Relaxed surfaces of GdRh3 (R-3m)

Miller indices refer to the conventional cell with roughly a = 5.2 Å, c = 26.1 Å. A slab's termination, or an adsorbate's site, needn't be the most stable one. Unless it was free, the lattice is the bulk crystal's, which may come from another functional.

A (0001) slab (6 Gd and 18 Rh atoms, net moment 41 μB), relaxed in r2SCAN with the first 12 atoms held:
24
Lattice="5.2396 0 0 -2.6198 4.5377 0 0 0 32.0811" pbc="T T F"
Gd 2.62 1.513 12.048
Rh 0 3.025 12.032
Rh 0 0 12.063
Rh 0 1.514 14.192
Rh -1.309 3.781 14.192
Rh 1.309 3.781 14.192
Gd 2.62 1.513 15.675
Rh 0 3.025 16.406
Gd 0 0 17.136
Rh -1.309 2.269 18.619
Rh 1.309 2.269 18.619
Rh 0 4.536 18.619
Rh 0 0 7.785
Gd 2.62 1.513 8.355
Rh 0 1.52 9.912
Rh -1.303 3.778 9.912
Rh 1.303 3.778 9.912
Gd 0 0 20.706
Rh 2.62 1.513 20.768
Rh 0 3.025 20.783
Rh 2.62 0.002 22.899
Rh 1.311 2.268 22.899
Rh 3.928 2.268 22.899
Gd 0 0 24.246

A (0001) slab (12 Gd and 36 Rh atoms, net moment 83 μB), relaxed in r2SCAN:
48
Lattice="5.2396 0 0 0 9.0753 0 0 0 32.8115" pbc="T T F"
Rh 0 9.057 7.774
Gd 2.62 1.39 8.407
Gd 0 6.166 8.481
Rh 0 1.521 9.912
Rh 1.314 3.785 9.884
Rh 3.926 3.785 9.884
Rh 2.62 6.045 9.919
Rh 1.318 8.317 9.95
Rh 3.922 8.317 9.95
Gd 2.62 1.508 12.023
Rh 0 3.077 12.008
Rh 2.62 4.522 12.037
Rh 2.62 7.514 12.044
Rh 0 0.002 12.089
Gd 0 6.053 12.066
Rh 0 1.52 14.177
Rh 1.31 3.773 14.18
Rh 3.929 3.773 14.18
Rh 2.62 6.035 14.216
Rh 1.313 8.316 14.201
Rh 3.926 8.316 14.201
Gd 2.62 1.51 15.669
Gd 0 6.048 15.675
Rh 0 3.042 16.398
Rh 2.62 7.545 16.413
Gd 0 0.003 17.142
Gd 2.62 4.54 17.136
Rh 1.307 2.272 18.611
Rh 3.933 2.272 18.611
Rh 0 4.553 18.596
Rh 1.31 6.815 18.631
Rh 3.93 6.815 18.631
Rh 2.62 9.068 18.635
Rh 2.62 1.51 20.723
Gd 2.62 4.535 20.746
Gd 0 0.004 20.789
Rh 0 3.073 20.767
Rh 0 6.066 20.775
Rh 2.62 7.51 20.804
Rh 1.302 2.271 22.862
Rh 3.937 2.271 22.862
Rh 0 4.543 22.893
Rh 1.306 6.802 22.928
Rh 3.934 6.802 22.928
Rh 2.62 9.067 22.899
Gd 2.62 4.422 24.331
Gd 0 0.123 24.405
Rh 2.62 1.531 25.037

A (01-12) slab (9 Gd and 27 Rh atoms, net moment 62.3 μB), relaxed in r2SCAN:
36
Lattice="5.2396 0 0 0 9.2258 0 0 0 26.8332" pbc="T T F"
Rh 1.26 2.732 7.837
Rh 3.98 2.732 7.837
Rh 2.62 0.458 7.91
Gd 0 5.705 7.896
Rh 2.62 7.263 8.415
Rh 2.62 4.611 9.03
Gd 0 0.096 9.201
Rh 2.62 2.067 9.941
Gd 0 3.441 10.361
Rh 1.298 6.449 10.47
Rh 3.942 6.449 10.47
Rh 2.62 8.724 10.584
Rh 0 8.233 11.937
Rh 1.301 1.263 12.013
Rh 3.939 1.263 12.013
Gd 2.62 4.347 12.212
Rh 0 5.749 12.66
Rh 0 3.125 13.417
Gd 2.62 7.738 13.417
Rh 0 0.501 14.173
Gd 2.62 1.903 14.621
Rh 1.301 4.988 14.821
Rh 3.939 4.988 14.821
Rh 0 7.243 14.896
Rh 2.62 6.752 16.249
Rh 1.298 9.027 16.363
Rh 3.942 9.027 16.363
Gd 0 2.809 16.472
Rh 2.62 4.183 16.892
Gd 0 6.154 17.632
Rh 2.62 1.639 17.803
Rh 2.62 8.212 18.419
Gd 0 0.545 18.937
Rh 2.62 5.792 18.923
Rh 1.26 3.518 18.996
Rh 3.98 3.518 18.996

A (10-11) slab (18 Gd and 54 Rh atoms, net moment 119.9 μB), relaxed in r2SCAN:
72
Lattice="9.2258 0 0 2.9758 10.0479 0 0 0 28.7925" pbc="T T F"
Rh 7.893 2.96 8.124
Rh 9.52 8.316 8.111
Gd 0.03 0.024 8.191
Gd 5.66 1.074 8.329
Gd 7.264 6.041 8.393
Rh 0.996 2.539 9.294
Rh 2.47 7.424 9.346
Rh 2.707 0.589 9.624
Rh 3.506 3.019 9.582
Rh 4.318 5.599 9.563
Rh 5.004 8.053 9.588
Rh 7.546 8.753 9.78
Rh 6.058 3.615 9.875
Rh 8.574 4.311 10.299
Rh 9.295 6.821 10.288
Rh 7.911 1.756 10.38
Rh 1.892 4.939 10.402
Rh 10.078 9.331 10.38
Rh 3.42 9.84 10.774
Gd 4.881 1.293 11.539
Gd 6.368 6.299 11.555
Rh 4.147 4.253 11.741
Rh 5.748 9.2 11.778
Gd 1.498 2.343 12.144
Gd 2.961 7.242 12.167
Rh 9.484 5.404 12.488
Rh 7.939 0.379 12.589
Gd 7.279 3.322 12.794
Gd 8.76 8.323 12.791
Rh 2.493 4.717 13.703
Rh 3.98 9.76 13.662
Rh 3.522 0.322 13.978
Rh 4.262 2.834 13.964
Rh 5.007 5.348 14.004
Rh 5.751 7.857 14.028
Rh 6.101 0.925 14.396
Rh 7.589 5.949 14.396
Rh 8.68 1.529 14.814
Rh 9.427 4.042 14.765
Rh 10.171 6.551 14.789
Rh 10.915 9.065 14.829
Rh 1.971 2.139 15.131
Rh 3.459 7.182 15.09
Gd 6.418 3.576 16.002
Gd 7.899 8.577 15.998
Rh 4.263 1.472 16.203
Rh 5.693 6.495 16.304
Gd 2.991 4.656 16.625
Gd 4.453 9.556 16.648
Rh 9.429 2.698 17.014
Rh 11.03 7.646 17.052
Gd 8.809 5.6 17.238
Gd 7.32 0.558 17.253
Rh 2.532 2.058 18.019
Rh 4.291 0.095 18.413
Rh 5.099 2.568 18.413
Rh 4.059 6.96 18.391
Rh 5.882 5.078 18.505
Rh 6.603 7.588 18.494
Rh 9.12 8.284 18.918
Rh 7.631 3.146 19.013
Rh 9.494 1.262 19.169
Rh 10.174 3.846 19.205
Rh 10.859 6.3 19.229
Rh 11.671 8.88 19.211
Rh 3.482 4.475 19.447
Rh 4.955 9.36 19.499
Gd 7.914 5.858 20.4
Gd 6.542 0.777 20.463
Gd 2.946 1.827 20.602
Rh 5.658 3.583 20.682
Rh 7.285 8.939 20.669

A (01-15) slab (18 Gd and 54 Rh atoms, net moment 120 μB), relaxed in r2SCAN:
72
Lattice="10.4793 0 0 2.6198 11.5395 0 0 0 25.6619" pbc="T T F"
Rh 9.185 8.434 8.1
Rh 6.544 8.456 8.058
Gd 2.612 11.242 8.113
Rh 3.948 8.545 8.18
Rh 11.779 8.512 8.193
Gd 5.317 5.962 8.67
Gd 10.395 5.96 8.68
Rh 5.349 10.623 8.847
Rh 10.384 10.616 8.857
Rh 2.481 1.677 9.184
Rh 7.988 1.71 9.206
Rh 2.679 4.176 9.414
Rh 7.806 4.233 9.391
Rh 2.661 6.941 9.733
Rh 7.821 7.065 9.814
Rh 7.85 9.77 9.841
Gd 5.239 2.648 9.947
Gd 10.478 2.735 10.166
Rh 2.612 9.477 10.184
Rh 3.893 0.233 10.848
Rh 6.577 0.226 10.838
Rh 1.31 0.081 10.857
Rh 9.166 0.09 10.859
Gd 5.316 8.626 11.049
Gd 10.393 8.613 11.063
Rh 1.3 5.448 11.309
Rh 9.175 5.454 11.318
Rh 3.954 5.397 11.351
Rh 6.535 5.411 11.365
Gd 2.658 2.851 12.145
Gd 7.825 2.862 12.138
Rh 2.626 7.494 12.417
Rh 7.859 7.469 12.447
Rh 7.858 10.157 12.462
Rh 2.615 10.162 12.641
Rh 5.24 1.309 12.831
Rh 10.479 1.309 12.831
Rh 10.484 3.995 13.021
Rh 5.241 4 13.2
Rh 5.24 6.688 13.215
Rh 10.473 6.663 13.244
Gd 5.274 11.295 13.524
Gd 10.441 11.307 13.517
Rh 3.924 8.703 14.343
Rh 6.564 8.746 14.297
Rh 9.145 8.761 14.31
Rh 11.8 8.71 14.353
Gd 2.706 5.544 14.599
Gd 7.783 5.532 14.612
Rh 3.902 2.392 14.824
Rh 6.586 2.384 14.814
Rh 1.313 2.528 14.803
Rh 9.17 2.537 14.805
Rh 10.487 4.68 15.478
Gd 2.621 11.422 15.496
Gd 7.86 11.509 15.715
Rh 5.249 4.387 15.82
Rh 5.278 7.092 15.848
Rh 10.438 7.217 15.929
Rh 10.421 9.981 16.248
Rh 5.293 9.924 16.271
Rh 2.491 0.907 16.455
Rh 7.998 0.941 16.478
Rh 2.715 3.541 16.805
Rh 7.75 3.534 16.815
Gd 2.704 8.197 16.982
Gd 7.782 8.195 16.992
Gd 10.487 2.915 17.549
Rh 1.32 5.646 17.468
Rh 9.151 5.612 17.482
Rh 3.914 5.724 17.562
Rh 6.555 5.701 17.604

A (01-18) slab (12 Gd and 36 Rh atoms, net moment 80 μB), relaxed in r2SCAN:
48
Lattice="5.2396 0 0 0 14.9126 0 0 0 25.1621" pbc="T T F"
Rh 2.62 1.345 8.021
Rh 0 12.306 7.985
Gd 0 5.574 8.266
Rh 1.308 8.185 8.329
Rh 3.932 8.185 8.329
Rh 2.62 3.761 8.62
Gd 2.62 11.195 8.778
Gd 0 2.04 8.884
Rh 1.327 14.282 9.044
Rh 3.913 14.282 9.044
Rh 0 10.131 9.348
Rh 2.62 6.339 9.537
Rh 2.62 8.806 10.445
Rh 0 12.478 10.491
Rh 1.297 4.489 10.769
Rh 3.943 4.489 10.769
Gd 2.62 1.789 10.932
Rh 0 0.123 11.236
Gd 0 7.572 11.244
Gd 2.62 13.36 11.551
Rh 1.294 10.612 11.725
Rh 3.945 10.612 11.725
Rh 0 2.653 12.094
Rh 2.62 6.261 12.234
Rh 0 5.154 12.928
Rh 2.62 8.762 13.068
Rh 1.325 0.803 13.437
Rh 3.914 0.803 13.437
Gd 0 12.968 13.611
Gd 2.62 3.843 13.918
Rh 2.62 11.292 13.926
Gd 0 9.626 14.23
Rh 1.323 6.926 14.393
Rh 3.917 6.926 14.393
Rh 0 2.609 14.717
Rh 2.62 13.85 14.671
Rh 0 5.076 15.625
Rh 2.62 1.284 15.814
Rh 1.293 12.046 16.118
Rh 3.947 12.046 16.118
Gd 2.62 9.375 16.278
Gd 0 0.22 16.384
Rh 0 7.654 16.542
Rh 1.312 3.23 16.833
Rh 3.927 3.23 16.833
Gd 2.62 5.841 16.896
Rh 0 10.07 17.141
Rh 2.62 14.021 17.177

A (11-26) slab (15 Gd and 45 Rh atoms, net moment 102.1 μB), relaxed in r2SCAN:
60
Lattice="9.0753 0 0 3.0251 10.1695 0 0 0 26.6425" pbc="T T F"
Rh 8.988 3.252 7.953
Gd 4.293 4.473 8.451
Rh 6.835 2.495 8.845
Rh 2.12 2.484 8.914
Rh 10.568 5.03 8.933
Rh 5.419 7.641 8.862
Rh 9.798 7.758 8.948
Rh 8.904 10.123 8.886
Gd 9.01 0.021 9.014
Rh 6.094 10.114 8.97
Gd 7.602 5.796 9.14
Rh 4.483 1.929 9.821
Rh 3.037 7.011 9.835
Gd 9.012 3.154 10.771
Rh 6.752 1.111 11.023
Rh 6.032 3.776 10.975
Rh 4.516 8.837 10.987
Rh 2.267 1.174 11.096
Rh 5.272 6.308 11.07
Rh 9.862 6.323 11.097
Gd 7.557 8.814 11.097
Rh 10.62 8.811 11.164
Gd 2.991 4.359 11.472
Rh 7.572 5.629 12.143
Rh 9.065 0.513 12.167
Gd 4.553 1.747 12.897
Rh 1.513 2.385 13.321
Rh 5.304 4.927 13.301
Rh 6.078 7.448 13.347
Gd 3.025 7.47 13.321
Rh 9.047 7.492 13.295
Rh 5.287 9.933 13.289
Rh 9.821 10.013 13.342
Rh 9.839 5.007 13.353
Gd 7.548 3.023 13.745
Rh 3.035 4.257 14.476
Rh 7.554 9.31 14.499
Gd 9.109 0.411 15.171
Rh 9.833 3.596 15.546
Rh 4.505 6.129 15.478
Gd 7.569 6.126 15.545
Rh 5.263 8.616 15.546
Rh 5.349 3.659 15.619
Rh 9.853 8.632 15.572
Rh 6.068 0.994 15.668
Rh 10.61 6.103 15.655
Gd 3.088 1.616 15.871
Rh 7.618 2.842 16.821
Rh 3.013 7.929 16.808
Gd 7.524 9.144 17.503
Gd 3.09 4.749 17.629
Rh 0.905 2.286 17.729
Rh 9.032 4.826 17.673
Rh 5.328 7.182 17.694
Rh 4.558 9.91 17.709
Rh 5.265 2.275 17.797
Rh 6.222 4.817 17.757
Rh 9.707 7.298 17.78
Gd 7.807 0.297 18.191
Rh 3.113 1.518 18.69

A (02-21) slab (15 Gd and 45 Rh atoms, net moment 98.2 μB), relaxed in r2SCAN with the first 19 atoms held:
60
Lattice="5.2396 0 0 -2.6198 17.497 0 0 0 26.3036" pbc="T T F"
Rh 0 1.744 11.265
Rh -1.311 10.492 11.266
Rh 1.311 10.492 11.266
Gd 2.62 3.222 11.394
Rh 2.62 8.275 11.833
Rh 2.62 12.632 12.211
Rh 2.62 16.989 12.589
Gd 0 4.546 13.027
Rh 2.62 6.024 13.157
Rh -1.311 14.773 13.155
Rh 1.311 14.773 13.155
Gd 0 8.16 13.341
Rh 1.311 1.548 13.527
Rh 3.929 1.548 13.527
Rh 2.62 10.296 13.525
Gd 0 11.774 13.654
Rh 0 16.828 14.093
Rh 2.62 3.688 14.471
Rh 2.62 8.045 14.849
Rh 0 12.973 7.874
Gd 2.62 4.762 8.475
Rh 0 17.331 8.487
Rh 0 6.395 8.618
Rh -1.309 15.073 8.674
Rh 1.309 15.073 8.674
Rh 1.337 2.004 9.072
Rh 3.903 2.004 9.072
Gd 2.62 8.491 9.145
Rh 0 10.791 9.06
Gd 2.62 12.315 9.06
Rh 2.62 17.229 9.355
Rh 0 4.127 9.855
Rh 0 8.442 10.271
Gd 0 13.497 10.793
Rh 1.312 6.183 10.873
Rh 3.928 6.183 10.873
Rh 2.62 14.983 10.887
Gd 0 17.099 11.163
Gd 2.62 13.155 15.268
Rh 1.306 5.814 15.44
Rh 3.933 5.814 15.44
Rh 0 14.648 15.457
Gd 2.62 16.751 15.555
Rh 2.62 1.332 15.78
Rh -1.304 10.114 15.814
Rh 1.304 10.114 15.814
Gd 0 2.834 15.895
Rh 0 7.841 16.462
Rh 0 12.223 16.79
Rh 0 16.662 17.369
Gd 2.62 7.858 17.531
Gd 2.62 4.057 17.62
Rh -1.332 14.369 17.617
Rh 1.332 14.369 17.617
Rh 0 5.432 17.665
Rh 1.305 1.338 17.984
Rh 3.935 1.338 17.984
Rh 0 9.952 18.068
Gd 2.62 11.59 18.17
Rh 2.62 16.53 18.223

A (10-14) slab (9 Gd and 27 Rh atoms, net moment 59.8 μB), relaxed in r2SCAN:
36
Lattice="5.2396 0 0 0 10.6099 0 0 0 26.1532" pbc="T T F"
Gd 0 7.769 7.919
Rh 0 1.788 8.09
Rh 0 4.245 8.309
Rh 1.34 10.321 8.863
Rh 3.9 10.321 8.863
Gd 2.62 2.858 9.309
Rh 2.62 8.128 9.353
Rh 1.315 5.882 9.832
Rh 3.925 5.882 9.832
Rh 0 1.184 10.566
Rh 0 3.794 10.783
Gd 0 8.423 11.034
Gd 2.62 10.505 11.45
Rh 2.62 4.481 11.722
Rh 2.62 7.101 11.82
Rh 1.317 2.382 12.516
Rh 3.923 2.382 12.516
Rh 0 0.13 13.077
Gd 0 5.435 13.077
Rh 1.317 8.488 13.637
Rh 3.923 8.488 13.637
Rh 2.62 3.768 14.333
Rh 2.62 6.389 14.431
Gd 2.62 0.365 14.703
Gd 0 2.447 15.12
Rh 0 7.075 15.37
Rh 0 9.685 15.587
Rh 1.315 4.987 16.321
Rh 3.925 4.987 16.321
Rh 2.62 2.742 16.801
Gd 2.62 8.011 16.845
Rh 1.34 0.548 17.291
Rh 3.9 0.548 17.291
Rh 0 6.625 17.844
Rh 0 9.082 18.063
Gd 0 3.101 18.234

A (10-10) slab (21 Gd and 63 Rh atoms, net moment 137.1 μB), relaxed in r2SCAN with the first 28 atoms held:
84
Lattice="5.2396 0 0 0 26.1472 0 0 0 25.9679" pbc="T T F"
Rh 1.309 6.572 11.471
Rh 3.931 6.572 11.471
Rh 1.311 10.86 11.472
Rh 3.929 10.86 11.472
Gd 2.62 0 12.228
Rh 0 2.144 12.226
Gd 2.62 3.628 12.228
Rh 2.62 8.7 12.228
Rh 2.62 13.074 12.228
Rh 2.62 17.447 12.228
Gd 2.62 22.52 12.228
Rh 0 24.003 12.229
Rh 1.311 15.287 12.983
Rh 3.929 15.287 12.983
Rh 1.309 19.576 12.985
Rh 3.931 19.576 12.985
Rh 0 0.016 13.74
Gd 0 5.088 13.74
Rh 2.62 6.572 13.741
Gd 0 8.716 13.74
Rh 2.62 10.86 13.739
Gd 0 12.343 13.74
Rh 0 17.416 13.74
Rh 0 21.789 13.74
Rh 1.311 2.144 14.497
Rh 3.929 2.144 14.497
Rh 1.309 24.003 14.496
Rh 3.931 24.003 14.496
Gd 0 22.317 7.715
Rh 2.62 24.008 7.703
Rh 0 17.381 8.088
Gd 0 26.117 8.137
Rh 1.305 15.109 8.531
Rh 3.935 15.109 8.531
Rh 1.286 19.587 8.5
Rh 3.953 19.587 8.5
Rh 2.62 17.33 8.949
Gd 2.62 12.434 9.143
Rh 2.62 21.796 9.113
Gd 2.62 4.967 9.22
Rh 0 6.546 9.189
Rh 0 11.078 9.215
Rh 2.62 0.022 9.25
Gd 2.62 8.686 9.54
Rh 1.332 2.167 9.984
Rh 3.907 2.167 9.984
Rh 1.306 23.95 9.951
Rh 3.933 23.95 9.951
Rh 0 4.379 10.622
Rh 0 8.771 10.601
Gd 0 13.795 10.744
Rh 2.62 15.312 10.725
Rh 2.62 19.504 10.682
Gd 0 20.995 10.736
Gd 0 17.392 10.766
Rh 0 26.126 10.766
Gd 2.62 13.852 15.247
Gd 2.62 17.451 15.194
Gd 2.62 21.056 15.228
Rh 2.62 4.324 15.336
Rh 0 15.365 15.292
Rh 0 19.558 15.268
Rh 2.62 26.123 15.328
Rh 2.62 8.756 15.499
Rh 1.286 6.528 15.943
Rh 3.954 6.528 15.943
Rh 1.324 10.973 15.972
Rh 3.915 10.973 15.972
Gd 0 0.011 16.443
Rh 0 8.731 16.503
Gd 0 3.767 16.746
Rh 2.62 23.893 16.723
Rh 2.62 2.169 16.766
Rh 0 13.065 16.908
Gd 0 22.375 16.86
Rh 0 17.466 17.026
Rh 1.34 15.223 17.479
Rh 3.9 15.223 17.479
Rh 1.313 19.675 17.48
Rh 3.926 19.675 17.48
Rh 2.62 17.447 17.888
Rh 2.62 21.836 18.102
Rh 0 10.82 18.172
Gd 2.62 12.322 18.233

A (11-20) slab (12 Gd and 36 Rh atoms, net moment 79.4 μB), relaxed in r2SCAN:
48
Lattice="9.0753 0 0 3.0251 8.7157 0 0 0 25.8613" pbc="T T F"
Rh 6.626 2.288 7.906
Rh 9.776 6.573 7.869
Rh 7.72 0.055 8.906
Gd 7.663 4.992 8.901
Gd 4.494 3.621 8.994
Rh 9.057 2.266 9.087
Rh 3.03 6.533 9.111
Rh 10.504 4.447 9.205
Gd 7.852 8.692 9.196
Rh 1.349 0.006 9.347
Rh 5.355 6.429 10.137
Rh 2.315 2.226 10.172
Rh 9.891 6.7 10.429
Rh 6.874 2.04 10.451
Rh 6.071 8.687 11.37
Gd 8.953 0.001 11.635
Rh 4.53 2.155 11.581
Rh 6.071 4.294 11.584
Gd 3.02 5.107 11.646
Rh 7.584 6.487 11.561
Gd 9.057 3.621 11.664
Rh 8.968 8.69 11.792
Rh 2.227 2.111 12.79
Rh 5.289 6.571 12.796
Rh 6.765 2.111 13.071
Rh 9.826 6.571 13.066
Rh 4.431 8.69 14.069
Gd 4.415 0.001 14.226
Gd 4.52 3.621 14.198
Gd 7.558 5.107 14.215
Rh 9.068 2.155 14.28
Rh 1.533 4.294 14.277
Rh 3.046 6.487 14.3
Rh 10.609 8.687 14.491
Rh 2.336 2.04 15.41
Rh 5.354 6.7 15.432
Rh 6.853 2.226 15.69
Rh 9.893 6.429 15.725
Rh 5.887 0.006 16.514
Rh 5.966 4.447 16.657
Gd 3.314 8.692 16.666
Rh 4.519 2.266 16.774
Rh 7.567 6.533 16.75
Gd 9.032 3.621 16.867
Rh 3.182 0.055 16.955
Gd 3.125 4.992 16.961
Rh 2.089 2.288 17.956
Rh 5.238 6.573 17.992

A (1 0 -1 10) slab (15 Gd and 45 Rh atoms, net moment 102.7 μB), relaxed in r2SCAN:
60
Lattice="5.2396 0 0 0 17.457 0 0 0 28.1588" pbc="T T F"
Rh 2.62 0.99 8.015
Gd 2.62 5.653 8.845
Rh 2.62 16.138 8.903
Rh 1.306 3.001 8.989
Rh 3.933 3.001 8.989
Gd 0 0.116 9.584
Rh 2.62 8.975 9.677
Rh 0 4.948 10.058
Gd 2.62 11.771 10.32
Rh 1.268 14.498 10.361
Rh 3.971 14.498 10.361
Rh 2.62 1.402 10.506
Gd 0 9.484 10.75
Rh 1.314 6.907 11.116
Rh 3.926 6.907 11.116
Rh 0 2.643 11.245
Rh 2.62 16.443 11.435
Rh 0 12.537 11.543
Gd 2.62 3.93 11.933
Rh 2.62 8.86 12.251
Rh 1.302 0.922 12.668
Rh 3.938 0.922 12.668
Rh 0 5.26 12.668
Gd 0 15.674 12.685
Gd 2.62 13.601 13.057
Rh 1.302 10.862 13.209
Rh 3.938 10.862 13.209
Rh 2.62 6.48 13.359
Rh 0 2.869 13.872
Gd 0 7.863 14.079
Rh 2.62 16.592 14.079
Rh 0 12.858 14.287
Rh 2.62 9.246 14.8
Rh 1.302 4.864 14.95
Rh 3.938 4.864 14.95
Gd 2.62 2.126 15.102
Gd 0 0.052 15.474
Rh 0 10.467 15.49
Rh 1.302 14.804 15.491
Rh 3.938 14.804 15.491
Rh 2.62 6.866 15.908
Gd 2.62 11.797 16.226
Rh 0 3.19 16.616
Rh 2.62 16.74 16.723
Rh 0 13.084 16.914
Rh 1.314 8.82 17.042
Rh 3.926 8.82 17.042
Gd 0 6.243 17.409
Rh 2.62 14.325 17.653
Rh 1.268 1.229 17.798
Rh 3.971 1.229 17.798
Gd 2.62 3.955 17.839
Rh 0 10.778 18.101
Rh 2.62 6.752 18.482
Gd 0 15.61 18.575
Rh 1.306 12.726 19.17
Rh 3.933 12.726 19.17
Gd 2.62 10.073 19.314
Rh 2.62 17.045 19.256
Rh 2.62 14.737 20.144
